Relaxed structures from a DFT study of Te on Ge's site in Ge (Fd-3m); at the measured lattice

They can include metastable forms, forms that only their symmetry keeps from distorting, and reference structures, such as a clean host or a free molecule. Many lattices were held, and may come from another functional. Learned potentials proposed many of the starting structures, and made any amorphous part.

A supercell with the defect (215 Ge and 1 Te atoms, charge +2), relaxed in r2SCAN:
216
Lattice="-16.9712 0.0001 0 -0.0001 16.9732 0 0 0 -16.9735" pbc="T T T"
Ge -16.26 0.716 -16.261
Ge -10.604 0.71 -16.261
Ge -4.956 0.71 -16.264
Ge -13.432 3.531 -16.265
Ge -7.786 3.529 -16.26
Ge -2.129 3.524 -16.259
Ge -16.266 6.336 -16.266
Ge -4.974 6.341 -16.25
Ge -10.604 6.359 -16.264
Ge -13.409 9.193 -16.266
Ge -7.791 9.187 -16.259
Ge -10.598 12.026 -16.261
Ge -4.979 12.02 -16.266
Ge -13.417 14.87 -16.254
Ge -7.784 14.855 -16.265
Ge -2.122 14.878 -16.266
Ge -2.274 9.041 -16.113
Ge -16.116 12.171 -16.123
Ge -12.009 13.441 -14.85
Ge -14.846 16.278 -14.85
Ge -12.017 2.123 -14.85
Ge -6.368 2.121 -14.849
Ge -0.707 2.121 -14.846
Ge -14.841 4.941 -14.843
Ge -9.194 4.947 -14.849
Ge -3.54 4.937 -14.847
Ge -0.674 7.735 -14.808
Ge -12.011 7.771 -14.843
Ge -6.378 7.775 -14.847
Ge -14.809 10.574 -14.811
Ge -9.193 10.609 -14.846
Ge -3.579 10.642 -14.808
Ge -6.374 13.446 -14.843
Ge -0.742 13.478 -14.811
Ge -9.192 16.27 -14.85
Ge -3.544 16.276 -14.843
Ge -13.431 0.711 -13.431
Ge -7.781 0.707 -13.433
Ge -2.124 0.71 -13.431
Ge -16.265 3.53 -13.431
Ge -10.608 3.533 -13.433
Ge -4.959 3.528 -13.429
Ge -2.137 6.341 -13.413
Ge -13.433 6.36 -13.432
Ge -7.786 6.356 -13.429
Ge -16.266 9.193 -13.409
Ge -10.604 9.192 -13.431
Ge -4.974 9.178 -13.413
Ge -13.417 12.034 -13.418
Ge -7.785 12.022 -13.431
Ge -2.122 12.02 -13.409
Ge -16.253 14.87 -13.418
Ge -10.604 14.856 -13.431
Ge -4.955 14.854 -13.432
Ge -14.846 2.122 -12.02
Ge -9.193 2.122 -12.021
Ge -3.539 2.121 -12.019
Ge -12.018 4.947 -12.02
Ge -6.368 4.947 -12.019
Ge -0.704 4.939 -12.011
Ge -14.841 7.771 -12.013
Ge -9.194 7.776 -12.019
Ge -3.541 7.775 -12.009
Ge -12.01 10.604 -12.012
Ge -6.376 10.612 -12.011
Ge -0.708 10.607 -12.001
Ge -14.847 13.441 -12.013
Ge -9.192 13.441 -12.02
Ge -3.544 13.446 -12.013
Ge -12.018 16.27 -12.022
Ge -6.367 16.269 -12.02
Ge -0.712 16.277 -12.012
Ge -16.262 0.711 -10.604
Ge -10.607 0.708 -10.606
Ge -4.955 0.707 -10.605
Ge -13.434 3.534 -10.606
Ge -7.782 3.532 -10.605
Ge -2.128 3.529 -10.601
Ge -16.265 6.359 -10.602
Ge -10.608 6.36 -10.606
Ge -4.959 6.356 -10.601
Ge -13.432 9.192 -10.603
Ge -7.786 9.187 -10.601
Ge -2.129 9.187 -10.596
Ge -16.26 12.026 -10.599
Ge -10.603 12.025 -10.604
Ge -4.956 12.022 -10.602
Ge -13.431 14.856 -10.605
Ge -7.781 14.853 -10.606
Ge -2.123 14.855 -10.603
Ge -12.018 2.123 -9.195
Ge -6.366 2.122 -9.194
Ge -0.706 2.122 -9.194
Ge -14.846 4.948 -9.194
Ge -9.193 4.949 -9.194
Ge -3.539 4.947 -9.193
Ge -12.017 7.777 -9.195
Ge -6.368 7.776 -9.193
Ge -0.707 7.774 -9.193
Ge -14.844 10.61 -9.195
Ge -9.193 10.61 -9.194
Ge -3.541 10.609 -9.194
Ge -12.015 13.442 -9.196
Ge -6.367 13.441 -9.194
Ge -0.706 13.443 -9.195
Ge -14.845 16.272 -9.196
Ge -9.191 16.269 -9.195
Ge -3.538 16.27 -9.195
Ge -13.433 0.709 -7.781
Ge -7.781 0.708 -7.78
Ge -2.126 0.71 -7.783
Ge -16.262 3.532 -7.783
Ge -10.607 3.534 -7.78
Ge -4.954 3.533 -7.779
Ge -13.431 6.359 -7.783
Ge -7.781 6.36 -7.779
Ge -2.124 6.359 -7.783
Ge -16.26 9.189 -7.789
Ge -10.604 9.189 -7.782
Ge -4.956 9.192 -7.783
Ge -13.43 12.024 -7.786
Ge -7.783 12.025 -7.783
Ge -2.126 12.026 -7.789
Ge -16.263 14.857 -7.786
Ge -10.605 14.854 -7.781
Ge -4.956 14.856 -7.783
Ge -14.845 2.124 -6.371
Ge -9.191 2.123 -6.368
Ge -3.538 2.123 -6.369
Ge -12.018 4.95 -6.368
Ge -6.367 4.947 -6.368
Ge -0.711 4.94 -6.376
Ge -14.846 7.778 -6.377
Ge -9.192 7.777 -6.369
Ge -3.544 7.771 -6.375
Ge -12.01 10.615 -6.376
Ge -6.375 10.604 -6.376
Ge -0.706 10.609 -6.386
Ge -14.838 13.449 -6.379
Ge -9.19 13.442 -6.371
Ge -3.537 13.441 -6.377
Ge -12.015 16.273 -6.372
Ge -6.365 16.269 -6.368
Ge -0.701 16.277 -6.376
Ge -16.263 0.713 -4.956
Ge -10.605 0.709 -4.953
Ge -4.956 0.711 -4.955
Ge -13.431 3.532 -4.955
Ge -7.781 3.534 -4.952
Ge -2.123 3.531 -4.954
Ge -16.253 6.346 -4.969
Ge -10.604 6.359 -4.955
Ge -4.955 6.36 -4.953
Ge -13.417 9.181 -4.969
Ge -7.784 9.192 -4.954
Ge -2.122 9.193 -4.977
Ge -16.262 12.024 -4.982
Ge -10.601 12.024 -4.956
Ge -4.969 12.034 -4.969
Ge -13.43 14.858 -4.956
Ge -7.782 14.856 -4.955
Ge -2.134 14.87 -4.969
Ge -0.742 7.739 -3.577
Ge -14.806 10.65 -3.58
Ge -3.577 10.574 -3.577
Ge -0.666 13.481 -3.58
Ge -12.015 2.124 -3.541
Ge -6.367 2.122 -3.54
Ge -0.706 2.123 -3.542
Ge -14.847 4.941 -3.539
Ge -9.192 4.948 -3.54
Ge -3.544 4.941 -3.545
Ge -12.009 7.778 -3.54
Ge -6.374 7.771 -3.545
Ge -9.192 10.61 -3.542
Ge -12.008 13.449 -3.548
Ge -6.374 13.44 -3.539
Ge -14.838 16.28 -3.548
Ge -9.19 16.272 -3.541
Ge -3.537 16.278 -3.54
Ge -16.115 9.051 -2.27
Ge -2.265 12.172 -2.271
Ge -13.43 0.713 -2.123
Ge -7.783 0.711 -2.124
Ge -2.126 0.716 -2.125
Ge -16.26 3.526 -2.125
Ge -10.603 3.532 -2.124
Ge -4.956 3.53 -2.121
Ge -13.417 6.346 -2.133
Ge -2.122 6.336 -2.119
Ge -7.785 6.359 -2.121
Ge -10.598 9.189 -2.125
Ge -4.979 9.193 -2.119
Ge -13.404 12.025 -2.123
Ge -7.789 12.026 -2.125
Ge -16.262 14.883 -2.123
Ge -10.601 14.857 -2.123
Ge -4.969 14.87 -2.133
Ge -14.844 2.123 -0.708
Ge -9.193 2.122 -0.709
Ge -3.541 2.121 -0.707
Ge -12.01 4.94 -0.703
Ge -6.376 4.939 -0.711
Ge -0.708 4.929 -0.706
Ge -14.809 7.739 -0.673
Ge -3.579 7.736 -0.74
Ge -9.193 7.774 -0.707
Ge -12 10.609 -0.708
Ge -6.386 10.608 -0.706
Te -0.713 10.603 -0.702
Ge -9.192 13.443 -0.708
Ge -14.807 13.481 -0.748
Ge -3.577 13.478 -0.673
Ge -12.011 16.277 -0.713
Ge -6.375 16.277 -0.703
Ge -0.706 16.287 -0.708
